Relaxed structures: P63/mcm Ti5Si3(10-10) on P-31m BaSb2O6(10-11)

2 cells of Ti5Si3(10-10) on 2 of BaSb2O6(10-11), with [0001] along [1-210]; the film is strained by +4.1% and −0.9% in the plane and −0.4% along its normal. The learned potential PET-MAD placed the film on the substrate, for up to three pairs of terminations. DFT then relaxed up to 6 Å on each side of the interface, with the rest of the substrate held and the rest of the film rigid, and the same atoms of each slab alone.

The interface (12 Ba, 72 O, 24 Sb, 24 Si and 40 Ti atoms), relaxed in r2SCAN+rVV10:
172
Lattice="5.3134 0 0 0 14.7421 0 0 0 48" pbc="T T F"
O 0.386 1.651 7.329
O 3.043 9.022 7.329
O 1.589 4.401 7.366
O 4.246 11.772 7.366
Sb 0.043 3.341 8.041
Sb 2.7 10.712 8.041
O 4.321 5.062 8.073
O 1.664 12.433 8.073
Ba 2.535 0.346 8.361
Ba 5.192 7.717 8.361
O 3.631 2.744 8.876
O 0.975 10.115 8.876
Sb 2.652 4.484 9.027
Sb 5.309 11.855 9.027
O 2.048 6.346 9.48
O 4.705 13.717 9.48
O 1.058 3.458 9.712
O 3.714 10.829 9.712
O 1.651 0.095 10.876
O 3.307 4.647 10.914
O 4.308 7.466 10.876
O 0.65 12.018 10.914
Sb 2.656 6.458 11.397
Sb 5.312 13.829 11.397
O 4.298 0.771 11.732
O 1.642 8.143 11.732
Ba 5.271 3.263 12.078
Ba 2.615 10.634 12.078
O 1.021 5.729 12.299
O 3.678 13.1 12.299
Sb 2.657 0.045 12.614
Sb 0 7.416 12.614
O 2.042 1.878 13.113
O 3.678 6.394 13.13
O 4.699 9.249 13.113
O 1.021 13.765 13.13
O 3.271 0.127 14.512
O 4.292 2.982 14.494
O 0.615 7.498 14.512
O 1.636 10.353 14.494
Sb 2.657 1.96 15.01
Sb 0 9.331 15.01
O 1.636 3.647 15.326
O 4.292 11.018 15.326
Ba 2.657 6.124 15.609
Ba 0 13.495 15.609
O 1.021 1.231 15.893
O 3.678 8.602 15.893
Sb 0 2.917 16.209
Sb 2.657 10.289 16.209
O 3.678 1.896 16.725
O 4.699 4.751 16.707
O 1.021 9.267 16.725
O 2.042 12.122 16.707
O 0.615 3 18.107
O 1.636 5.854 18.089
O 3.271 10.371 18.107
O 4.292 13.226 18.089
Sb 0 4.833 18.605
Sb 2.657 12.204 18.605
O 4.292 6.519 18.921
O 1.636 13.89 18.921
Ba 2.657 1.626 19.204
Ba 0 8.997 19.204
O 3.678 4.104 19.488
O 1.021 11.475 19.488
Sb 2.657 5.79 19.803
Sb 0 13.161 19.803
O 4.699 0.252 20.302
O 1.021 4.768 20.32
O 2.042 7.623 20.302
O 3.678 12.139 20.32
O 1.636 1.356 21.683
O 3.271 5.872 21.701
O 4.292 8.727 21.683
O 0.615 13.243 21.701
Sb 0 0.334 22.2
Sb 2.657 7.705 22.2
O 4.286 2.029 22.515
O 1.638 9.402 22.501
Ba 5.237 4.525 22.913
Ba 2.534 11.904 22.933
O 1.048 6.989 23.127
O 3.702 14.348 23.116
Sb 2.654 1.306 23.402
Sb 0.003 8.708 23.399
O 1.049 0.195 23.893
O 3.711 7.59 23.895
O 4.543 10.464 23.884
O 1.848 3.028 23.955
O 0.619 8.782 25.25
O 3.276 1.378 25.254
O 3.586 4.254 25.802
O 0.883 4.768 25.787
O 3.394 12.191 25.815
Sb 4.613 10.416 25.924
O 0.754 11.749 25.87
Sb 2.075 3.005 25.967
Ba 2.284 7.048 25.961
Ba 4.902 14.36 25.975
Sb 4.824 4.961 27.174
Sb 2.044 12.463 27.233
O 0.605 0.515 28.185
O 3.261 7.59 28.32
O 2.098 10.853 28.294
O 4.794 3.361 28.462
O 2.009 4.89 28.651
O 4.721 10.279 28.712
Ti 1.746 14.251 29.375
Ti 4.862 1.401 29.45
Ti 4.388 8.56 29.461
Ti 2.183 6.59 29.589
Ti 0.674 11.268 29.838
Ti 3.314 11.21 29.869
Ti 0.756 3.979 30.027
Ti 3.388 4.002 29.972
Si 4.546 13.512 30.266
Si 2.138 1.819 30.46
Si 4.731 6.126 30.56
Si 2.011 9.092 30.595
Si 2.026 12.753 31.629
Si 4.662 2.52 31.772
Si 4.674 9.868 31.794
Si 2.07 5.376 31.85
Ti 0.673 0.248 32.011
Ti 3.345 0.246 32.127
Ti 0.701 7.62 32.208
Ti 3.369 7.614 32.191
Ti 4.643 12.265 32.581
Ti 2.063 3.032 32.753
Ti 4.749 4.82 32.812
Ti 2.007 10.458 32.772
Ti 2.036 13.135 34.227
Si 1.975 1.019 34.266
Ti 4.655 2.069 34.279
Ti 2.035 5.794 34.315
Si 4.684 6.835 34.319
Si 2.031 8.434 34.303
Ti 4.68 9.476 34.287
Si 4.711 14.18 34.251
Ti 2.025 3.007 35.901
Ti 4.676 4.853 35.907
Ti 2.025 10.378 35.901
Ti 4.676 12.224 35.907
Ti 0.695 0.243 36.412
Ti 3.351 0.245 36.412
Ti 0.695 7.614 36.412
Ti 3.351 7.616 36.412
Si 4.683 2.478 36.802
Si 2.023 5.38 36.801
Si 4.683 9.85 36.802
Si 2.023 12.751 36.801
Si 2.022 1.682 38.176
Si 4.68 6.178 38.178
Si 2.022 9.053 38.176
Si 4.68 13.549 38.178
Ti 0.695 3.931 38.558
Ti 3.351 3.93 38.554
Ti 0.695 11.302 38.558
Ti 3.351 11.301 38.554
Ti 4.681 1.177 39.095
Ti 2.023 6.685 39.094
Ti 4.681 8.547 39.095
Ti 2.023 14.056 39.094
Ti 2.02 2.212 40.598
Ti 4.679 5.652 40.601
Ti 2.02 9.583 40.598
Ti 4.679 13.023 40.601
Si 4.674 3.095 40.686
Si 2.028 4.77 40.685
Si 4.674 10.466 40.686
Si 2.028 12.141 40.685

The strained slab of P63/mcm Ti5Si3(10-10) alone (24 Si and 40 Ti atoms), relaxed in r2SCAN+rVV10:
64
Lattice="5.3134 0 0 0 14.7421 0 0 0 25.6" pbc="T T F"
Ti 4.655 1.28 7.31
Ti 1.998 6.544 7.309
Ti 4.655 8.65 7.31
Ti 1.998 13.915 7.309
Si 1.999 1.672 7.682
Si 4.656 6.151 7.685
Si 1.999 9.043 7.683
Si 4.656 13.522 7.685
Ti 0.67 3.912 7.786
Ti 3.327 3.912 7.786
Ti 0.67 11.283 7.786
Ti 3.327 11.283 7.786
Si 4.655 2.502 9.507
Si 1.998 5.322 9.507
Si 4.655 9.873 9.507
Si 1.998 12.693 9.507
Ti 0.67 0.226 9.679
Ti 3.327 0.226 9.679
Ti 0.67 7.597 9.679
Ti 3.327 7.597 9.679
Ti 1.998 2.923 10.236
Ti 4.655 4.901 10.238
Ti 1.998 10.294 10.236
Ti 4.655 12.272 10.238
Si 1.999 1.017 11.885
Ti 4.656 2.049 11.94
Ti 1.998 5.776 11.94
Si 4.655 6.808 11.886
Si 1.999 8.388 11.885
Ti 4.656 9.42 11.94
Ti 1.998 13.147 11.94
Si 4.655 14.179 11.886
Ti 2.001 2.99 13.521
Ti 4.652 4.836 13.526
Ti 2.001 10.361 13.521
Ti 4.652 12.207 13.526
Ti 0.671 0.227 14.032
Ti 3.327 0.228 14.031
Ti 0.671 7.598 14.032
Ti 3.327 7.599 14.031
Si 4.659 2.462 14.421
Si 1.999 5.363 14.42
Si 4.659 9.833 14.421
Si 1.999 12.734 14.42
Si 1.997 1.665 15.796
Si 4.655 6.161 15.798
Si 1.997 9.037 15.796
Si 4.655 13.532 15.798
Ti 0.671 3.914 16.178
Ti 3.327 3.913 16.173
Ti 0.671 11.285 16.178
Ti 3.327 11.284 16.173
Ti 4.657 1.16 16.715
Ti 1.998 6.668 16.714
Ti 4.657 8.531 16.715
Ti 1.998 14.039 16.714
Ti 1.995 2.195 18.218
Ti 4.655 5.635 18.22
Ti 1.995 9.566 18.218
Ti 4.655 13.006 18.22
Si 4.649 3.078 18.306
Si 2.003 4.753 18.305
Si 4.649 10.449 18.306
Si 2.003 12.124 18.305

The interface (12 Ba, 72 O, 24 Sb, 24 Si and 40 Ti atoms), relaxed in r2SCAN+rVV10:
172
Lattice="5.3134 0 0 0 14.7421 0 0 0 46.08" pbc="T T F"
O 0.386 1.651 6.503
O 1.589 4.401 6.54
O 3.043 9.022 6.503
O 4.246 11.772 6.54
Sb 0.043 3.341 7.215
O 4.321 5.062 7.248
Sb 2.7 10.712 7.215
O 1.664 12.433 7.248
Ba 2.535 0.346 7.535
Ba 5.192 7.717 7.535
O 3.631 2.744 8.05
O 0.975 10.115 8.05
Sb 2.652 4.484 8.201
Sb 5.309 11.855 8.201
O 2.048 6.346 8.655
O 4.705 13.717 8.655
O 1.058 3.458 8.886
O 3.714 10.829 8.886
O 1.651 0.095 10.05
O 3.307 4.647 10.088
O 4.308 7.466 10.05
O 0.65 12.018 10.088
Sb 2.656 6.458 10.571
Sb 5.312 13.829 10.571
O 4.298 0.771 10.907
O 1.642 8.143 10.907
Ba 5.271 3.263 11.252
Ba 2.615 10.634 11.252
O 1.021 5.729 11.473
O 3.678 13.1 11.473
Sb 2.657 0.045 11.788
Sb 0 7.416 11.788
O 2.042 1.878 12.287
O 3.678 6.394 12.305
O 4.699 9.249 12.287
O 1.021 13.765 12.305
O 3.271 0.127 13.686
O 4.292 2.982 13.668
O 0.615 7.498 13.686
O 1.636 10.353 13.668
Sb 2.657 1.96 14.185
Sb 0 9.331 14.185
O 1.636 3.647 14.5
O 4.292 11.018 14.5
Ba 2.657 6.124 14.784
Ba 0 13.495 14.784
O 1.021 1.231 15.068
O 3.678 8.602 15.068
Sb 0 2.917 15.383
Sb 2.657 10.289 15.383
O 3.678 1.896 15.899
O 4.699 4.751 15.882
O 1.021 9.267 15.899
O 2.042 12.122 15.882
O 0.615 3 17.281
O 1.636 5.854 17.263
O 3.271 10.371 17.281
O 4.292 13.226 17.263
Sb 0 4.833 17.779
Sb 2.657 12.204 17.779
O 4.292 6.519 18.095
O 1.636 13.89 18.095
Ba 2.657 1.626 18.379
Ba 0 8.997 18.379
O 3.678 4.104 18.662
O 1.021 11.475 18.662
Sb 2.657 5.79 18.978
Sb 0 13.161 18.978
O 4.699 0.252 19.476
O 1.021 4.768 19.494
O 2.042 7.623 19.476
O 3.678 12.139 19.494
O 1.636 1.356 20.858
O 3.271 5.872 20.876
O 4.292 8.727 20.858
O 0.615 13.243 20.876
Sb 0 0.334 21.374
Sb 2.657 7.705 21.374
O 4.317 2.039 21.674
O 1.665 9.393 21.758
Ba 5.25 4.534 22.033
Ba 2.626 11.933 22.221
O 1.039 6.97 22.277
O 3.696 14.406 22.327
Sb 2.657 1.369 22.545
Sb 0.006 8.643 22.572
O 2.105 3.245 22.974
O 4.676 10.443 23.04
O 1.057 0.283 23.068
O 3.692 7.588 23.063
O 3.176 1.502 24.451
O 0.448 8.693 24.521
O 4.221 4.403 24.638
Sb 2.569 3.345 24.923
O 4.099 12.235 24.9
Sb 5.106 10.595 24.988
O 1.59 11.25 24.996
O 1.596 5.019 25.246
Ba 5.132 0.077 25.352
Ba 2.681 7.42 25.409
O 0.87 2.6 25.657
Sb 5.313 4.241 26.354
O 4.057 9.759 26.425
Sb 2.56 12.283 26.607
O 3.447 3.078 26.715
O 0.662 12.984 26.9
O 3.423 5.941 27.979
Ti 3.429 9.985 28.294
Ti 3.098 2.347 28.465
Si 0.87 8.6 28.45
Si 3.18 14.54 28.542
Si 0.326 1.234 28.614
Ti 0.044 6.163 28.598
Ti 0.299 13.274 28.649
Si 2.966 7.44 28.691
O 4.545 11.591 28.859
Ti 3.083 5.179 30.005
Ti 0.464 3.252 30.136
Ti 0.476 10.656 30.116
Ti 3.165 12.495 30.127
Ti 1.782 0.543 30.645
Ti 4.501 7.992 30.611
Ti 4.429 0.477 30.765
Ti 1.774 7.76 30.81
Si 3.099 2.801 30.99
Si 0.315 5.638 31.022
Si 3.053 10.098 31.055
Si 0.599 13.042 31.182
Si 0.506 1.967 32.444
Si 3.286 6.426 32.425
Si 0.492 9.333 32.441
Si 3.036 13.801 32.442
Ti 4.453 4.154 32.82
Ti 1.789 4.264 32.771
Ti 4.451 11.567 32.779
Ti 1.807 11.54 32.863
Ti 3.143 1.453 33.318
Ti 0.528 6.954 33.344
Ti 3.158 8.805 33.359
Ti 0.453 14.361 33.406
Ti 0.464 2.325 34.952
Si 3.123 3.408 34.952
Si 0.468 4.978 34.952
Ti 3.126 6.059 34.953
Ti 0.464 9.696 34.952
Si 3.123 10.779 34.952
Si 0.468 12.349 34.952
Ti 3.126 13.43 34.953
Ti 3.123 1.454 36.549
Ti 3.123 8.825 36.549
Ti 0.466 6.928 36.552
Ti 0.466 14.299 36.552
Ti 1.796 4.192 37.129
Ti 4.453 4.19 37.131
Ti 1.796 11.564 37.129
Ti 4.453 11.561 37.131
Si 0.469 1.922 37.405
Si 3.125 6.462 37.406
Si 0.469 9.293 37.405
Si 3.125 13.833 37.406
Si 3.123 2.759 38.989
Si 0.469 5.625 38.994
Si 3.123 10.13 38.989
Si 0.469 12.996 38.994
Ti 1.795 0.507 39.145
Ti 4.452 0.509 39.146
Ti 1.795 7.878 39.145
Ti 4.452 7.88 39.146
Ti 0.465 3.163 39.585
Ti 3.124 5.222 39.586
Ti 0.465 10.534 39.585
Ti 3.124 12.593 39.586

The strained slab of P63/mcm Ti5Si3(10-10) alone (24 Si and 40 Ti atoms), relaxed in r2SCAN+rVV10:
64
Lattice="5.3134 0 0 0 14.7421 0 0 0 25.6" pbc="T T F"
Si 0.636 1.178 7.238
Si 3.279 6.964 7.237
Si 0.636 8.549 7.238
Si 3.279 14.335 7.237
Ti 3.29 2.158 7.342
Ti 0.625 5.985 7.343
Ti 3.29 9.529 7.342
Ti 0.625 13.356 7.343
Ti 0.63 3.124 8.853
Ti 3.285 5.018 8.853
Ti 0.63 10.495 8.853
Ti 3.285 12.389 8.853
Ti 1.958 0.386 9.387
Ti 4.614 0.386 9.382
Ti 1.958 7.757 9.387
Ti 4.614 7.757 9.382
Si 3.287 2.643 9.769
Si 0.628 5.499 9.769
Si 3.287 10.014 9.769
Si 0.628 12.87 9.769
Si 0.628 1.824 11.16
Si 3.288 6.318 11.161
Si 0.628 9.195 11.16
Si 3.288 13.689 11.161
Ti 1.958 4.071 11.541
Ti 4.614 4.071 11.542
Ti 1.958 11.442 11.541
Ti 4.614 11.442 11.542
Ti 3.285 1.319 12.06
Ti 0.63 6.823 12.06
Ti 3.285 8.69 12.06
Ti 0.63 14.194 12.06
Ti 0.627 2.203 13.675
Si 3.286 3.286 13.675
Si 0.631 4.856 13.674
Ti 3.289 5.938 13.675
Ti 0.627 9.574 13.675
Si 3.286 10.657 13.675
Si 0.631 12.227 13.674
Ti 3.289 13.309 13.675
Ti 3.286 1.333 15.272
Ti 0.628 6.806 15.274
Ti 3.286 8.704 15.272
Ti 0.628 14.177 15.274
Ti 1.958 4.071 15.851
Ti 4.615 4.069 15.853
Ti 1.958 11.442 15.851
Ti 4.615 11.44 15.853
Si 0.632 1.8 16.128
Si 3.288 6.34 16.128
Si 0.632 9.171 16.128
Si 3.288 13.711 16.128
Si 3.286 2.637 17.712
Si 0.631 5.504 17.716
Si 3.286 10.008 17.712
Si 0.631 12.875 17.716
Ti 1.958 0.386 17.867
Ti 4.615 0.387 17.868
Ti 1.958 7.757 17.867
Ti 4.615 7.758 17.868
Ti 0.627 3.041 18.308
Ti 3.287 5.101 18.308
Ti 0.627 10.412 18.308
Ti 3.287 12.472 18.308
